Relaxed crystal structures

Ba2Ir3O9 (I23), relaxed in r2SCAN:
{"group": "I23", "cell": {"a": 9.455}, "sites": [["Ba", "8c", 0.1893, 0.1893, 0.1893], ["Ir", "12e", 0.3435, 0.5, 0], ["O", "12d", 0.3594, 0, 0], ["O", "24f", 0.0154, 0.3433, 0.7053]]}

Ba3Mn2IrO9 (R-3m), relaxed in r2SCAN:
{"group": "R-3m", "cell": {"a": 5.662, "c": 21.555}, "sites": [["Ba", "3a", 0, 0, 0], ["Ba", "6c", 0, 0, 0.2222], ["Mn", "6c", 0, 0, 0.3796], ["Ir", "3b", 0, 0, 0.5], ["O", "9e", 0.5, 0, 0], ["O", "18h", 0.1506, 0.8494, 0.5624]]}
